Relaxed structures from a DFT study of SiCl2 adsorbed on Si-terminated CoSi2(111) precovered with 16.1 Si per nm²

They can include metastable forms and reference structures, such as a clean host or a free molecule. Learned potentials proposed many of the starting structures, and made any amorphous part.

A slab (Cl2Co36Si91), relaxed in rev-vdW-DF2 with the first 54 atoms held:
129
Lattice="11.3475 0 0 -5.6737 9.8272 0 0 0 30" pbc="T T F"
Si 0 2.184 6
Si 3.783 2.184 6
Si 7.565 2.184 6
Si -1.891 5.46 6
Si 1.891 5.46 6
Si 5.674 5.46 6
Si -3.782 8.735 6
Si 0 8.735 6
Si 3.783 8.735 6
Co 1.891 1.092 6.772
Co 5.674 1.092 6.772
Co 9.456 1.092 6.772
Co 0 4.368 6.772
Co 3.783 4.368 6.772
Co 7.565 4.368 6.772
Co -1.891 7.643 6.772
Co 1.891 7.643 6.772
Co 5.674 7.643 6.772
Si 0 0 7.544
Si 3.783 0 7.544
Si 7.565 0 7.544
Si -1.891 3.276 7.544
Si 1.891 3.276 7.544
Si 5.674 3.276 7.544
Si -3.783 6.552 7.544
Si 0 6.552 7.544
Si 3.783 6.552 7.544
Si 1.891 1.092 9.088
Si 5.674 1.092 9.088
Si 9.456 1.092 9.088
Si 0 4.368 9.088
Si 3.783 4.368 9.088
Si 7.565 4.368 9.088
Si -1.891 7.643 9.088
Si 1.891 7.643 9.088
Si 5.674 7.643 9.088
Co 0 0 9.861
Co 3.783 0 9.861
Co 7.565 0 9.861
Co -1.891 3.276 9.861
Co 1.891 3.276 9.861
Co 5.674 3.276 9.861
Co -3.783 6.552 9.861
Co 0 6.552 9.861
Co 3.783 6.552 9.861
Si 0 2.184 10.633
Si 3.783 2.184 10.633
Si 7.565 2.184 10.633
Si -1.891 5.46 10.633
Si 1.891 5.46 10.633
Si 5.674 5.46 10.633
Si -3.782 8.735 10.633
Si 0 8.735 10.633
Si 3.783 8.735 10.633
Si -1.872 3.259 12.181
Si 1.923 3.261 12.184
Si 5.7 3.259 12.183
Si -3.772 6.534 12.185
Si 0.024 6.536 12.18
Si 3.82 6.533 12.186
Si -5.648 9.805 12.178
Si -1.867 9.816 12.181
Si 1.917 9.815 12.181
Co 0.024 2.162 12.927
Co -1.885 5.447 12.942
Co 1.928 5.447 12.941
Co -3.763 8.722 12.948
Co 0.022 8.722 12.946
Co 3.808 8.722 12.945
Co 3.807 2.176 12.956
Co 7.587 2.175 12.955
Co 5.694 5.429 12.984
Si 1.913 1.076 13.704
Si 5.691 1.079 13.709
Si 9.472 1.076 13.705
Si 0.017 4.36 13.657
Si 3.8 4.353 13.749
Si 7.581 4.353 13.749
Si -1.877 7.637 13.702
Si 1.912 7.638 13.701
Si 5.692 7.626 13.713
Si 0.014 2.15 15.199
Si 3.814 2.167 15.248
Si 7.563 2.165 15.246
Si -1.896 5.48 15.228
Si 1.925 5.48 15.228
Si -3.78 8.725 15.245
Si 0.014 8.734 15.242
Si 3.807 8.726 15.244
Si 5.687 5.417 15.29
Co 0.012 4.375 15.967
Co -1.892 7.647 16.05
Co 1.918 7.647 16.048
Co 1.899 1.088 16.065
Co 5.687 1.085 16.065
Co 9.475 1.088 16.066
Co 5.686 7.61 16.05
Co 3.77 4.339 16.155
Co 7.601 4.338 16.151
Si -1.841 3.264 16.605
Si 1.862 3.263 16.605
Si 0.013 6.568 16.719
Si 5.685 3.255 16.831
Si -3.764 6.543 16.797
Si 3.787 6.545 16.797
Si -1.88 9.824 16.774
Si 1.903 9.823 16.773
Si 5.686 9.798 16.77
Si 0.014 4.415 18.221
Si 1.887 1.055 18.383
Si 5.688 1.081 18.388
Si 9.487 1.055 18.386
Si 5.686 7.579 18.371
Si -1.902 7.662 18.372
Si 1.926 7.661 18.371
Si 3.784 4.371 18.501
Si 7.598 4.367 18.5
Si 0.013 6.569 19.317
Si 3.796 0 19.435
Si 7.58 -0.001 19.435
Si -1.753 3.239 19.376
Si 1.789 3.245 19.373
Si 5.689 9.748 19.368
Si 5.691 3.246 19.464
Si -3.763 6.575 19.462
Si 3.789 6.575 19.465
Si 0.022 3.174 21.054
Cl 0.021 4.846 22.289
Cl 0.028 1.572 22.378

A slab (Cl2Co36Si91), relaxed in rev-vdW-DF2 with the first 54 atoms held:
129
Lattice="11.3475 0 0 -5.6737 9.8272 0 0 0 30" pbc="T T F"
Si 0 2.184 6
Si 3.783 2.184 6
Si 7.565 2.184 6
Si -1.891 5.46 6
Si 1.891 5.46 6
Si 5.674 5.46 6
Si -3.782 8.735 6
Si 0 8.735 6
Si 3.783 8.735 6
Co 1.891 1.092 6.772
Co 5.674 1.092 6.772
Co 9.456 1.092 6.772
Co 0 4.368 6.772
Co 3.783 4.368 6.772
Co 7.565 4.368 6.772
Co -1.891 7.643 6.772
Co 1.891 7.643 6.772
Co 5.674 7.643 6.772
Si 0 0 7.544
Si 3.783 0 7.544
Si 7.565 0 7.544
Si -1.891 3.276 7.544
Si 1.891 3.276 7.544
Si 5.674 3.276 7.544
Si -3.783 6.552 7.544
Si 0 6.552 7.544
Si 3.783 6.552 7.544
Si 1.891 1.092 9.088
Si 5.674 1.092 9.088
Si 9.456 1.092 9.088
Si 0 4.368 9.088
Si 3.783 4.368 9.088
Si 7.565 4.368 9.088
Si -1.891 7.643 9.088
Si 1.891 7.643 9.088
Si 5.674 7.643 9.088
Co 0 0 9.861
Co 3.783 0 9.861
Co 7.565 0 9.861
Co -1.891 3.276 9.861
Co 1.891 3.276 9.861
Co 5.674 3.276 9.861
Co -3.783 6.552 9.861
Co 0 6.552 9.861
Co 3.783 6.552 9.861
Si 0 2.184 10.633
Si 3.783 2.184 10.633
Si 7.565 2.184 10.633
Si -1.891 5.46 10.633
Si 1.891 5.46 10.633
Si 5.674 5.46 10.633
Si -3.782 8.735 10.633
Si 0 8.735 10.633
Si 3.783 8.735 10.633
Si -1.866 3.26 12.182
Si 1.919 3.259 12.182
Si 5.697 3.252 12.183
Si -3.751 6.54 12.183
Si 0.033 6.549 12.184
Si 3.803 6.538 12.177
Si -5.646 9.809 12.182
Si -1.867 9.812 12.184
Si 1.908 9.797 12.185
Co 0.025 2.168 12.945
Co 7.583 2.152 12.942
Co 1.917 5.447 12.947
Co 5.692 5.448 12.927
Co -1.856 5.457 12.942
Co 3.804 8.716 12.947
Co 3.809 2.166 12.954
Co -3.755 8.718 12.955
Co 0.007 8.729 12.983
Si 1.909 1.08 13.709
Si 5.689 1.081 13.75
Si 9.48 1.073 13.7
Si 0.027 4.354 13.7
Si 3.795 4.356 13.705
Si 7.588 4.353 13.656
Si -1.876 7.633 13.75
Si 1.905 7.633 13.712
Si 5.689 7.636 13.705
Si 7.597 2.14 15.228
Si 0.024 2.167 15.242
Si 3.783 2.16 15.247
Si -1.841 5.449 15.229
Si 1.912 5.457 15.244
Si 5.671 5.459 15.198
Si -3.765 8.742 15.246
Si 3.792 8.713 15.244
Si -0.014 8.74 15.29
Co 9.476 1.061 16.048
Co 7.593 4.348 15.967
Co 0.034 4.361 16.048
Co 1.885 7.643 16.049
Co 1.909 1.079 16.065
Co 3.804 4.358 16.065
Co 5.69 7.625 16.065
Co 5.684 1.112 16.152
Co -1.907 7.619 16.154
Si 5.702 3.3 16.604
Si 7.554 6.509 16.61
Si -1.857 3.253 16.716
Si 1.909 3.262 16.773
Si 0.01 6.534 16.796
Si 3.779 6.551 16.77
Si -5.656 9.814 16.774
Si -1.888 9.822 16.83
Si 1.909 9.822 16.796
Si 7.627 4.33 18.22
Si 9.481 1.048 18.37
Si 1.904 1.081 18.388
Si 0.049 4.363 18.37
Si 3.783 4.384 18.384
Si 5.656 7.632 18.383
Si 1.855 7.66 18.369
Si 5.707 1.088 18.5
Si -1.874 7.612 18.499
Si -1.856 3.252 19.315
Si 1.913 3.259 19.435
Si 5.729 3.377 19.374
Si 7.501 6.453 19.374
Si 3.734 6.576 19.367
Si -5.652 9.813 19.435
Si 0.04 6.517 19.464
Si -1.893 9.825 19.459
Si 1.938 9.803 19.463
Si 6.556 4.946 21.048
Cl 8.004 4.117 22.287
Cl 5.16 5.738 22.369

A slab (Cl2Co36Si91), relaxed in rev-vdW-DF2 with the first 54 atoms held:
129
Lattice="11.3475 0 0 -5.6737 9.8272 0 0 0 30" pbc="T T F"
Si 0 2.184 6
Si 3.783 2.184 6
Si 7.565 2.184 6
Si -1.891 5.46 6
Si 1.891 5.46 6
Si 5.674 5.46 6
Si -3.782 8.735 6
Si 0 8.735 6
Si 3.783 8.735 6
Co 1.891 1.092 6.772
Co 5.674 1.092 6.772
Co 9.456 1.092 6.772
Co 0 4.368 6.772
Co 3.783 4.368 6.772
Co 7.565 4.368 6.772
Co -1.891 7.643 6.772
Co 1.891 7.643 6.772
Co 5.674 7.643 6.772
Si 0 0 7.544
Si 3.783 0 7.544
Si 7.565 0 7.544
Si -1.891 3.276 7.544
Si 1.891 3.276 7.544
Si 5.674 3.276 7.544
Si -3.783 6.552 7.544
Si 0 6.552 7.544
Si 3.783 6.552 7.544
Si 1.891 1.092 9.088
Si 5.674 1.092 9.088
Si 9.456 1.092 9.088
Si 0 4.368 9.088
Si 3.783 4.368 9.088
Si 7.565 4.368 9.088
Si -1.891 7.643 9.088
Si 1.891 7.643 9.088
Si 5.674 7.643 9.088
Co 0 0 9.861
Co 3.783 0 9.861
Co 7.565 0 9.861
Co -1.891 3.276 9.861
Co 1.891 3.276 9.861
Co 5.674 3.276 9.861
Co -3.783 6.552 9.861
Co 0 6.552 9.861
Co 3.783 6.552 9.861
Si 0 2.184 10.633
Si 3.783 2.184 10.633
Si 7.565 2.184 10.633
Si -1.891 5.46 10.633
Si 1.891 5.46 10.633
Si 5.674 5.46 10.633
Si -3.782 8.735 10.633
Si 0 8.735 10.633
Si 3.783 8.735 10.633
Si -1.857 3.256 12.185
Si 1.925 3.255 12.181
Si 5.704 3.255 12.182
Si -3.749 6.536 12.182
Si 0.035 6.533 12.183
Si 3.816 6.532 12.182
Si -5.639 9.808 12.18
Si -1.858 9.808 12.181
Si 1.925 9.806 12.183
Co 7.591 2.165 12.947
Co -1.862 5.446 12.947
Co 1.921 5.443 12.948
Co 5.702 5.443 12.946
Co 0.029 8.719 12.95
Co 3.812 8.718 12.948
Co 0.03 2.167 12.955
Co 3.809 2.166 12.954
Co -3.754 8.721 12.954
Si 1.911 1.081 13.716
Si 5.696 1.079 13.713
Si 9.477 1.078 13.709
Si 0.023 4.356 13.71
Si 3.805 4.356 13.709
Si 7.588 4.355 13.702
Si -1.869 7.631 13.713
Si 1.916 7.629 13.709
Si 5.695 7.63 13.709
Si 3.809 2.181 15.249
Si 7.59 2.168 15.246
Si -1.864 5.446 15.246
Si 1.919 5.444 15.248
Si 5.701 5.444 15.247
Si -3.767 8.714 15.249
Si 0.039 8.713 15.243
Si 3.81 8.719 15.249
Si 0.022 2.171 15.257
Co 7.593 4.352 16.037
Co 1.91 1.081 16.072
Co 5.699 1.075 16.066
Co 9.473 1.077 16.051
Co 0.022 4.361 16.051
Co 3.809 4.357 16.056
Co -1.864 7.63 16.066
Co 1.918 7.628 16.055
Co 5.697 7.625 16.056
Si -1.874 9.817 16.654
Si -1.87 3.264 16.772
Si 1.912 3.272 16.775
Si 5.7 3.268 16.774
Si -3.763 6.533 16.775
Si 0.027 6.54 16.782
Si 3.805 6.538 16.783
Si -5.66 9.811 16.773
Si 1.915 9.809 16.782
Si 1.922 1.075 18.399
Si 5.74 1.083 18.385
Si 9.488 1.077 18.376
Si 0.03 4.347 18.376
Si 7.606 4.344 18.36
Si 3.823 4.352 18.38
Si -1.851 7.59 18.385
Si 1.931 7.621 18.378
Si 5.708 7.615 18.381
Si -1.824 9.788 19.313
Si -1.859 3.257 19.418
Si 1.929 3.268 19.399
Si 5.722 3.27 19.405
Si -3.753 6.513 19.407
Si 0.051 6.52 19.427
Si 3.819 6.53 19.426
Si -5.647 9.799 19.395
Si 1.945 9.799 19.428
Si -1.749 9.737 21.779
Cl -3.708 8.973 22.145
Cl 3.679 1.996 22.155
